Relaxed surfaces of Ga3B3Zn4O13 (P-43n)

Miller indices refer to the conventional cell with roughly a = 8.0 Å. A slab's termination, or an adsorbate's site, needn't be the most stable one. Unless it was free, the lattice is the bulk crystal's, which may come from another functional.

A (210) slab (18 B, 18 Ga, 78 O and 24 Zn atoms), relaxed in r2SCAN with the first 54 atoms held:
138
Lattice="7.958 0 0 0 17.7947 0 0 0 25.3068" pbc="T T F"
O 2.797 11.086 10.529
O 6.776 11.051 10.517
O 4.868 6.639 10.59
O 4.842 15.56 10.579
B 0 3.559 10.808
Ga 3.979 12.456 10.808
Zn 2.816 0.219 11.178
O 7.069 4.667 11.219
O 1.182 9.508 11.289
O 5.161 9.496 11.324
O 0.863 0.324 11.432
O 3.09 5.096 11.362
O 3.116 13.969 11.374
Zn 1.163 13.716 11.479
O 3.979 1.779 11.698
B 3.979 6.228 11.698
B 1.99 10.677 11.698
B 5.969 10.677 11.698
B 3.979 15.125 11.698
Zn 1.163 7.638 11.917
O 0.863 3.235 11.965
O 3.116 7.384 12.022
O 3.09 16.258 12.034
O 1.182 11.846 12.108
O 5.161 11.858 12.072
Zn 2.816 3.34 12.218
O 7.069 16.687 12.177
B 0 0 12.588
Ga 3.979 8.897 12.588
O 4.842 5.794 12.818
O 4.868 14.715 12.806
O 2.797 10.267 12.867
O 6.776 10.303 12.879
O 7.095 1.12 13.022
Zn 6.795 5.557 12.957
O 0.889 14.572 13.235
Zn 5.142 1.259 13.259
Ga 0 2.669 13.478
O 0 7.118 13.478
Ga 0 11.567 13.478
Ga 1.99 16.015 13.478
Ga 5.969 16.015 13.478
Zn 5.142 12.976 13.696
O 0.889 17.458 13.72
O 7.095 13.116 13.933
Zn 6.795 8.679 13.998
O 6.776 3.933 14.076
O 2.797 3.968 14.088
O 4.842 8.442 14.137
O 4.868 17.316 14.149
Ga 3.979 5.338 14.367
B 0 14.236 14.367
Zn 2.816 10.896 14.737
O 7.069 15.343 14.778
O 2.424 0.38 6.712
B 1.317 0.03 7.442
O 0.398 7.61 7.498
O 0.701 16.648 7.5
O 2.694 12.41 7.721
O 5.212 16.627 7.823
Ga 3.655 0.932 7.901
O 3.245 2.78 8.067
O 0.759 1.129 8.246
Zn 1.336 2.944 8.209
Zn 1.963 7.945 8.344
O 2.955 14.647 8.344
O 5.426 1.111 8.435
O 3.009 5.092 8.402
O 6.739 6.096 8.369
B 7.361 7.317 8.353
B 3.446 13.276 8.364
Zn 1.084 15.078 8.362
B 3.783 3.996 8.544
O 3.45 8.97 8.518
Zn 2.577 10.698 8.525
B 5.871 17.585 8.509
O 0.594 10.832 8.607
Ga 3.988 15.965 9.018
O 4.561 13.022 9.142
O 4.958 3.931 9.248
O 6.827 8.328 9.234
O 3.103 17.595 9.324
Zn 7.705 12.338 9.376
O 6.806 17.285 9.465
Zn 4.88 8.454 9.643
O 0.856 3.971 9.687
Ga 6.002 5.414 9.842
O 0.089 14.213 9.847
Ga 7.955 0.836 9.921
Ga 1.988 5.44 9.916
Ga 7.892 9.696 9.874
O 1.168 7 10.072
Zn 5.23 2.259 10.238
O 7.145 2.411 10.361
Zn 6.783 15.613 10.554
O 1.223 2.358 14.729
O 5.048 2.439 14.942
Zn 1.265 6.613 14.896
O 3.169 6.865 14.992
O 0.874 10.932 14.959
O 3.018 15.847 14.991
B 1.885 3.586 15.107
B 5.978 3.514 15.261
O 0.976 4.783 15.253
B 4.053 7.999 15.305
O 3.97 12.46 15.269
B 4.027 17.047 15.412
O 0.908 13.817 15.512
Zn 2.859 14.07 15.492
O 3.085 0.42 15.6
Zn 1.114 0.451 15.552
O 5.184 4.747 15.644
O 3.153 9.141 15.709
O 7.199 9.418 15.829
B 0.035 10.646 16.149
Ga 3.767 1.968 16.377
O 6.858 3.116 16.405
O 4.963 7.619 16.409
O 2.307 3.342 16.523
O 7.049 11.75 16.454
O 4.772 16.668 16.487
O 7.654 0.052 16.724
Zn 5.078 11.608 16.65
Zn 6.595 16.192 16.678
Ga 0.393 4.038 16.801
Ga 7.632 13.434 16.813
Zn 5.761 5.943 16.943
Ga 1.81 8.981 16.898
O 1.181 7.276 17.042
Zn 6.286 1.181 17.185
Ga 6.007 8.968 17.23
O 0.908 10.432 17.301
O 7.592 5.559 17.664
B 7.956 6.915 17.683
O 6.786 14.585 17.744
O 4.74 1.877 17.846
O 4.914 10.228 17.829
O 7.031 7.75 18.183

A (110) slab (12 B, 12 Ga, 52 O and 16 Zn atoms), relaxed in r2SCAN:
92
Lattice="7.958 0 0 0 11.2543 0 0 0 25.1943" pbc="T T F"
Zn 1.544 8.04 6.89
O 0.487 6.463 7.005
O 0.839 9.737 6.986
O 4.92 6.877 7.1
Zn 6.71 7.084 7.155
O 7.249 0.002 8.085
B 0.055 9.884 8.108
B 4.058 6.906 8.193
O 3.055 8.029 8.16
O 6.915 8.878 8.224
O 3.197 5.665 8.256
Ga 7.92 1.6 8.551
O 2.745 2.723 8.578
O 6.717 2.894 8.568
Ga 3.87 4.084 8.644
Zn 1.211 5.65 8.576
Zn 5.573 0 8.958
O 0.888 9.924 9.426
O 4.826 6.984 9.535
Ga 2.063 8.507 9.641
Ga 5.958 8.411 9.697
B 1.999 2.833 9.819
B 6.02 2.864 9.849
O 1.221 4.104 9.811
O 1.143 1.621 9.881
O 5.216 1.6 9.912
O 5.155 4.06 9.884
O 0.953 7.061 9.995
O 4.854 9.876 9.982
Zn 1.168 11.166 10.904
Zn 5.173 5.721 10.986
O 2.811 2.845 11.059
O 6.843 2.891 11.066
O 7.131 5.903 11.104
B 0.047 7.113 11.138
O 3.121 11.08 11.143
Ga 3.961 1.44 11.246
Ga 0.043 4.303 11.198
O 7.081 8.272 11.153
O 3.088 8.713 11.163
B 3.974 9.877 11.179
O 0.874 7.171 12.364
O 4.851 9.832 12.364
Zn 2.831 7.332 12.543
Zn 6.809 9.64 12.536
O 0.008 0.034 12.57
O 3.987 5.662 12.624
Zn 6.81 1.705 12.651
Zn 2.83 4.013 12.658
O 4.853 1.543 12.831
O 0.872 4.205 12.831
Ga 7.94 7.068 13.948
O 3.102 2.645 14.041
O 7.067 3.086 14.032
B 7.953 4.249 14.015
Ga 4.022 9.931 13.996
O 3.152 0.276 14.09
B 4.026 1.486 14.057
O 7.1 5.453 14.051
O 2.864 8.518 14.128
O 6.79 8.472 14.135
Zn 1.194 0.094 14.208
Zn 5.148 5.539 14.291
O 4.932 1.434 15.199
O 0.875 4.249 15.213
O 1.237 7.227 15.282
O 5.122 7.248 15.313
B 2.041 8.492 15.345
O 1.176 9.687 15.311
B 5.978 8.46 15.375
O 5.2 9.731 15.384
Ga 1.979 2.784 15.498
Ga 6.042 2.879 15.553
O 0.847 1.357 15.659
O 4.867 4.297 15.769
Zn 1.594 5.627 16.237
Zn 5.191 0.023 16.619
Ga 3.941 7.227 16.644
O 6.724 8.35 16.617
O 2.738 8.521 16.626
Ga 7.849 9.711 16.551
O 7.176 0.038 16.938
B 0.079 1.279 17.002
O 7.034 2.402 17.034
O 2.936 3.25 16.97
B 4.034 4.256 17.087
O 3.27 5.629 17.109
Zn 2.731 1.456 18.04
O 0.941 1.25 18.094
O 4.466 0.836 18.19
O 4.818 4.11 18.208
Zn 5.523 2.413 18.305

A (111) slab (18 B, 18 Ga, 78 O and 24 Zn atoms), relaxed in r2SCAN with the first 55 atoms held:
138
Lattice="11.2543 0 0 5.6272 9.7465 0 0 0 27.2467" pbc="T T F"
Ga 2.814 0 11.088
B 8.441 0 11.088
B 1.407 2.437 11.088
Ga 9.848 2.437 11.088
Ga 4.22 7.31 11.088
B 7.034 7.31 11.088
Zn 9.609 5.548 11.565
Zn 12.899 5.548 11.565
Zn 11.254 8.397 11.565
Zn 5.627 3.249 11.954
O 11.254 6.498 12.236
O 12.622 2.481 12.565
O 7.092 7.322 12.565
O 14.049 9.69 12.565
O 5.42 0.141 12.839
O 8.422 4.623 12.839
O 3.04 4.982 12.839
O 3.04 0.064 12.904
O 4.26 2.22 12.934
O 7.202 2.579 12.934
O 9.679 2.601 12.904
O 5.42 4.948 12.934
O 4.162 7.082 12.904
B 4.22 0.812 13.385
Ga 7.034 0.812 13.385
Ga 2.814 3.249 13.385
B 8.441 3.249 13.385
B 4.22 5.685 13.385
Ga 7.034 5.685 13.385
Zn 11.254 1.9 13.862
Zn 7.272 8.797 13.862
Zn 15.236 8.797 13.862
Zn 11.254 6.498 14.251
O 0 0 14.533
O 4.162 0.824 14.862
O 8.459 3.193 14.862
O 4.26 5.73 14.862
O 11.462 3.39 15.137
O 8.459 7.872 15.137
O 13.842 8.231 15.137
O 7.092 0.585 15.201
O 2.588 3.312 15.201
O 12.622 5.469 15.231
O 7.202 5.849 15.201
O 9.679 5.828 15.231
O 11.462 8.197 15.231
Ga 9.848 4.061 15.682
B 12.661 4.061 15.682
B 8.441 6.498 15.682
Ga 14.068 6.498 15.682
Ga 9.848 8.934 15.682
B 12.661 8.934 15.682
Zn 3.982 2.299 16.159
Zn 7.272 2.299 16.159
Zn 5.627 5.148 16.159
O 0 0 7.845
Zn 11.988 1.766 7.752
Zn 6.79 8.228 7.752
Zn 14.985 9.499 7.752
O 7.738 0.68 7.944
O 2.347 2.705 7.944
O 6.797 6.362 7.944
Zn 11.254 6.498 7.888
O 10.972 3.383 8.218
O 14.093 7.811 8.218
O 8.698 8.3 8.218
O 9.802 5.467 8.314
O 12.873 5.755 8.314
O 11.088 8.271 8.314
O 4.433 0.632 8.418
O 8.491 3.523 8.418
O 3.958 5.592 8.418
B 9.719 4.028 8.767
Ga 12.672 4.027 8.778
B 14.161 6.403 8.767
Ga 8.405 6.505 8.778
Ga 12.685 8.961 8.778
B 9.883 9.062 8.767
Zn 3.938 2.293 9.103
Zn 7.299 2.264 9.103
Zn 5.644 5.189 9.103
Zn 0 0 9.895
O 5.627 3.249 9.909
O 9.883 4.089 10.315
O 14.026 6.514 10.315
O 9.854 8.89 10.315
O 8.472 1.368 10.583
O 2.576 1.726 10.583
O 12.721 3.83 10.62
O 8.211 6.561 10.62
O 5.834 6.653 10.583
O 12.831 9.102 10.62
O 11.46 1.714 10.659
O 7.009 8.711 10.659
O 15.294 9.068 10.659
Zn 0 0 16.447
O 5.627 3.249 16.948
O 12.74 4.071 17.185
O 8.409 6.424 17.185
O 12.613 8.998 17.185
O 11.046 1.696 17.406
O 15.517 8.718 17.406
O 7.2 9.079 17.406
O 9.759 3.787 17.503
O 14.349 6.558 17.503
O 9.655 9.148 17.503
O 2.852 1.449 17.652
O 8.573 1.746 17.652
O 5.456 6.552 17.652
B 9.913 2.395 17.979
Ga 12.575 2.46 18.046
Ga 7.097 7.373 18.046
B 15.478 7.387 17.979
B 8.372 9.711 17.979
Ga 14.091 9.66 18.046
Zn 9.715 5.538 18.379
Zn 12.855 5.644 18.379
Zn 11.193 8.311 18.379
Zn 5.627 3.249 18.873
O 11.254 6.498 18.861
O 10.091 2.372 19.433
O 15.409 7.553 19.433
O 8.263 9.568 19.433
O 7.87 0.009 19.79
Ga 3.866 0.988 19.812
O 1.7 2.926 19.79
Ga 8.466 2.854 19.812
Ga 4.55 5.905 19.812
O 7.311 6.811 19.79
O 5.506 0.169 19.86
B 6.76 0.727 19.94
B 2.877 3.528 19.94
O 8.355 4.684 19.86
O 3.02 4.894 19.86
B 7.245 5.491 19.94
O 6.82 2.136 20.085
O 4.067 2.772 20.085
O 5.994 4.838 20.085

A (211) slab (24 B, 24 Ga, 104 O and 32 Zn atoms), relaxed in r2SCAN with the first 72 atoms held:
184
Lattice="11.2543 0 0 0 13.7837 0 0 0 26.6107" pbc="T T F"
Ga 4.22 3.446 10.957
B 7.034 3.446 10.957
O 6.995 4.923 11.001
B 4.22 10.338 10.957
Ga 7.034 10.338 10.957
O 4.26 11.815 11.001
O 1.575 5.292 11.099
O 4.052 5.262 11.121
O 7.202 12.154 11.121
O 9.679 12.184 11.099
O 8.422 0.329 11.713
O 2.832 7.221 11.713
O 3.04 0.667 11.832
O 0 2.297 11.769
Zn 0 4.312 11.769
B 2.814 5.743 11.769
Ga 8.441 5.743 11.769
O 8.215 7.559 11.832
O 0 9.189 11.769
Zn 0 11.204 11.769
Ga 2.814 12.635 11.769
B 8.441 12.635 11.769
O 5.42 0.603 11.91
O 5.835 7.495 11.91
O 7.092 2.965 12.353
O 4.162 9.856 12.353
B 4.22 1.149 12.581
Ga 7.034 1.149 12.581
O 4.162 2.626 12.593
Ga 4.22 8.04 12.581
B 7.034 8.04 12.581
O 7.092 9.518 12.593
O 2.795 5.198 13.143
O 8.459 12.09 13.143
O 8.667 5.198 13.502
O 11.047 5.292 13.468
O 2.588 12.09 13.502
O 0.207 12.184 13.468
Zn 0 1.626 13.668
Zn 0 8.518 13.668
O 4.26 0.698 13.989
O 6.995 7.59 13.989
Zn 3.982 3.923 14.068
Zn 7.272 3.923 14.068
Zn 3.982 10.815 14.068
Zn 7.272 10.815 14.068
O 1.368 0.329 14.25
Ga 1.407 5.743 14.205
B 9.848 5.743 14.205
O 9.887 7.221 14.25
B 1.407 12.635 14.205
Ga 9.848 12.635 14.205
O 7.202 0.698 14.348
O 4.052 7.59 14.348
O 9.679 0.667 14.369
O 1.575 7.559 14.369
Ga 2.814 1.149 15.018
B 8.441 1.149 15.018
O 8.459 2.626 14.962
O 5.627 4.595 15.018
Zn 5.627 6.609 15.018
B 2.814 8.04 15.018
Ga 8.441 8.04 15.018
O 2.795 9.518 14.962
O 5.627 11.486 15.018
Zn 5.627 13.501 15.018
O 2.588 2.965 15.081
O 8.667 9.856 15.081
O 0.207 2.901 15.159
O 11.047 9.792 15.159
O 9.79 5.262 15.602
O 1.465 12.154 15.602
O 10.709 0.747 6.658
O 0.545 7.639 6.658
B 9.509 1.35 6.925
B 1.746 8.242 6.925
O 8.267 0.854 6.987
O 2.988 7.746 6.987
O 9.59 2.763 7.253
O 1.664 9.655 7.253
O 6.727 3.741 7.511
Zn 11.097 3.882 7.522
O 4.528 10.633 7.511
Zn 0.157 10.774 7.522
O 3.582 2.726 7.687
O 7.672 9.618 7.687
Zn 3.76 6.244 7.778
Zn 7.495 13.135 7.778
O 1.209 2.761 8.112
Zn 6.898 5.617 8.072
O 10.045 9.653 8.112
Zn 4.356 12.509 8.072
Ga 0.443 1.049 8.164
Zn 5.298 2.791 8.226
Ga 10.812 7.941 8.164
Zn 5.956 9.683 8.226
O 2.531 4.863 8.317
O 8.724 11.755 8.317
Ga 8.246 3.31 8.396
Ga 3.008 10.202 8.396
B 2.6 3.247 8.499
O 8.68 5.151 8.528
B 8.655 10.139 8.499
O 2.575 12.043 8.528
O 11.002 5.393 8.598
O 5.45 6.632 8.561
O 0.252 12.284 8.598
O 5.804 13.524 8.561
O 1.671 0.306 9.294
O 10.172 0.769 9.309
B 9.745 5.748 9.311
O 9.584 7.198 9.294
O 1.082 7.661 9.309
B 1.509 12.639 9.311
Ga 1.373 5.836 9.369
Ga 9.882 12.728 9.369
O 2.751 2.972 9.952
O 8.503 9.864 9.952
O 8.189 2.87 10.193
O 5.816 3.007 10.202
O 3.065 9.761 10.193
O 5.439 9.899 10.202
Zn 5.589 6.256 10.46
Zn 5.666 13.148 10.46
O 9.865 5.269 10.71
O 1.39 12.161 10.71
Zn 1.664 1.619 10.817
Zn 9.591 8.511 10.817
Zn 9.591 1.676 10.897
Zn 1.663 8.568 10.897
B 1.372 3.408 15.823
Ga 9.851 3.468 15.78
O 1.491 4.881 15.833
B 9.882 10.3 15.823
Ga 1.403 10.36 15.78
O 9.763 11.773 15.833
O 8.486 0.648 16.447
O 2.768 7.54 16.447
O 3.229 0.428 16.669
O 8.025 7.319 16.669
O 5.667 0.585 16.849
Zn 5.738 3.822 16.807
O 5.587 7.477 16.849
Zn 5.517 10.714 16.807
O 1.32 2.866 17.21
O 9.935 9.758 17.21
Zn 1.561 6.158 17.271
Zn 9.694 13.05 17.271
B 4.405 0.999 17.429
O 4.4 2.512 17.363
O 7.359 3.143 17.44
Zn 9.613 6.204 17.381
B 6.85 7.891 17.429
O 6.855 9.404 17.363
O 3.895 10.034 17.44
Zn 1.641 13.096 17.381
O 9.889 3.469 17.578
O 1.365 10.361 17.578
Ga 7.331 1.285 17.804
Ga 2.891 3.284 17.838
Ga 3.923 8.177 17.804
Ga 8.363 10.175 17.838
O 11.239 0.073 18.01
O 0.015 6.965 18.01
Zn 10.478 1.751 18.304
B 8.577 3.439 18.278
Zn 0.776 8.643 18.304
B 2.677 10.331 18.278
O 2.986 5.005 18.371
O 8.268 11.897 18.371
O 5.361 4.913 18.57
O 5.893 11.805 18.57
B 4.177 5.654 18.722
B 7.078 12.546 18.722
O 4.19 0.653 18.831
O 8.459 4.878 18.751
O 7.064 7.545 18.831
O 2.795 11.77 18.751
Ga 6.937 5.791 18.88
Ga 4.317 12.682 18.88
O 7.107 0.016 19.128
O 8.683 2.241 19.078
O 4.147 6.908 19.128
O 2.572 9.133 19.078

A (221) slab (24 B, 24 Ga, 104 O and 32 Zn atoms), relaxed in r2SCAN with the first 71 atoms held:
184
Lattice="11.2543 0 0 5.6272 16.8815 0 0 0 25.2646" pbc="T T F"
O 9.679 9.549 10.748
O 7.202 9.562 10.713
O 9.79 0.744 10.82
O 12.622 9.204 10.846
Zn 5.627 13.678 10.949
B 8.441 10.316 11
Ga 14.068 10.316 11
O 8.459 6.913 11.11
Zn 1.645 2.655 11.275
Zn 9.609 2.655 11.275
O 11.462 7.178 11.321
O 14.294 15.587 11.33
O 2.588 7.12 11.404
O 8.422 15.242 11.427
O 5.42 15.58 11.43
O 11.254 3.751 11.663
Ga 9.848 7.972 11.663
B 12.661 7.972 11.663
O 12.622 13.106 11.746
Ga 7.034 16.413 11.663
B 15.475 16.413 11.663
O 4.162 4.634 11.755
Zn 5.627 9.148 11.826
O 9.679 13.313 12.039
O 7.092 4.496 12.146
O 7.202 13.301 12.075
O 15.514 12.955 12.172
Zn 5.627 0.548 12.275
B 8.441 14.068 12.326
Ga 14.068 14.068 12.326
O 8.422 10.665 12.437
Zn 3.982 6.406 12.601
Zn 7.272 6.406 12.601
O 5.42 10.929 12.647
O 8.215 2.457 12.656
O 14.294 10.872 12.73
O 2.832 2.112 12.754
O 5.835 2.45 12.756
Ga 4.22 3.283 12.989
B 7.034 3.283 12.989
O 5.627 7.503 12.989
B 4.22 11.723 12.989
Ga 7.034 11.723 12.989
O 12.719 8.385 13.081
O 15.514 16.857 13.072
Zn 11.254 12.899 13.152
O 1.575 0.183 13.366
O 4.052 0.171 13.401
O 9.79 8.247 13.472
O 12.622 16.707 13.499
Zn 11.254 4.3 13.602
B 2.814 0.938 13.652
Ga 8.441 0.938 13.652
O 8.459 14.416 13.763
Zn 9.609 10.158 13.928
Zn 12.899 10.158 13.928
O 8.667 6.209 13.982
O 11.462 14.681 13.973
O 2.795 5.863 14.08
O 11.047 6.201 14.083
O 13.842 14.623 14.056
B 9.848 7.034 14.316
Ga 12.661 7.034 14.316
O 11.254 11.254 14.316
Ga 9.848 15.475 14.316
B 12.661 15.475 14.316
O 6.995 3.727 14.399
O 4.162 12.137 14.408
Zn 5.627 16.651 14.479
O 1.575 3.922 14.727
O 4.052 3.935 14.692
Zn 11.239 2.449 7.302
O 8.133 3.573 7.303
O 2.144 4.22 7.376
O 9.564 1.711 7.686
O 11.053 4.314 7.697
O 4.283 1.731 7.81
B 8.251 2.296 7.805
O 7.001 10.829 7.903
B 12.355 4.769 8.024
O 4.058 10.165 8.089
O 1.401 1.757 8.234
Ga 2.941 2.8 8.265
Ga 9.255 4.567 8.328
O 7.407 1.51 8.483
O 14.516 15.755 8.535
O 3.103 8.068 8.624
O 5.489 8.339 8.605
Zn 16.188 14.874 8.551
O 5.847 16.602 8.636
O 8.274 16.677 8.641
Zn 7.556 12.443 8.668
Zn 5.622 6.522 8.826
O 8.241 7.889 8.769
Ga 7.084 9.289 8.835
B 4.181 8.972 8.853
Zn 4.223 11.803 8.858
Ga 9.724 0.407 8.993
B 1.454 0.48 8.98
O 8.977 13.824 9.01
Zn 5.6 1.492 9.104
O 12.473 5.647 9.088
O 5.546 13.18 9.083
O 9.665 6.078 9.234
O 7.255 5.764 9.354
O 4.195 5.474 9.519
O 12.537 13.894 9.462
Ga 2.733 6.626 9.586
B 8.394 6.774 9.586
Zn 9.449 15.67 9.704
Zn 12.938 15.691 9.781
O 8.773 3.584 9.893
Zn 11.252 10.115 9.947
O 3.039 3.403 10.046
O 5.447 3.438 9.989
O 13.808 11.849 9.982
O 11.392 11.942 10.025
O 8.511 11.472 10.165
B 12.63 12.76 10.242
B 4.222 4.214 10.315
Ga 7.08 4.18 10.309
Ga 9.786 12.795 10.256
O 11.222 16.757 10.344
O 4.268 9.391 10.429
O 1.437 0.893 10.45
Zn 11.073 5.438 10.496
Zn 5.753 8.219 14.76
O 7.237 11.96 14.833
Ga 8.51 4.608 14.879
B 2.773 4.653 14.935
O 9.978 3.583 14.956
O 2.78 1.266 15.094
Zn 7.099 13.93 15.072
Zn 15.226 14.05 15.239
O 8.714 1.436 15.395
O 8.225 9.869 15.36
O 5.836 9.991 15.403
O 5.605 14.958 15.369
O 11.093 1.502 15.469
O 13.963 9.812 15.648
Zn 5.618 3.386 15.747
O 9.895 7.465 15.745
B 7.063 10.753 15.675
Ga 4.294 10.898 15.718
O 12.639 15.907 15.726
B 9.873 2.233 15.84
Ga 1.436 2.32 15.784
O 4.093 7.781 15.773
O 12.903 7.708 15.985
Zn 11.362 12.083 16.13
O 9.588 15.721 16.184
O 6.942 7.331 16.325
B 2.879 8.43 16.296
Zn 7.222 0.825 16.394
Zn 4.11 0.851 16.356
O 2.808 5.091 16.408
Ga 4.213 6.129 16.4
Ga 8.469 8.387 16.41
B 7.003 5.978 16.6
O 8.143 5.244 16.661
O 5.787 5.304 16.698
B 9.718 14.439 16.693
O 5.647 1.8 16.75
O 14.007 13.728 16.841
O 10.917 13.82 16.821
O 8.526 13.746 16.897
Zn 11.354 7.271 17.114
O 7.005 11.119 17.083
O 9.693 2.62 17.181
O 3.906 11.672 17.327
Ga 8.486 11.997 17.3
B 14.054 12.454 17.254
Ga 12.598 15.054 17.429
O 1.968 2.618 17.478
Zn 9.928 4.389 17.465
O 10.081 11.147 17.521
O 12.815 11.793 17.517
Zn 12.673 4.334 17.679
O 2.995 8.64 17.721
Ga 13.134 10.018 17.65
B 10.185 9.781 17.837
O 11.29 5.568 17.94
O 11.453 9.236 17.867
O 9.119 8.979 18.013
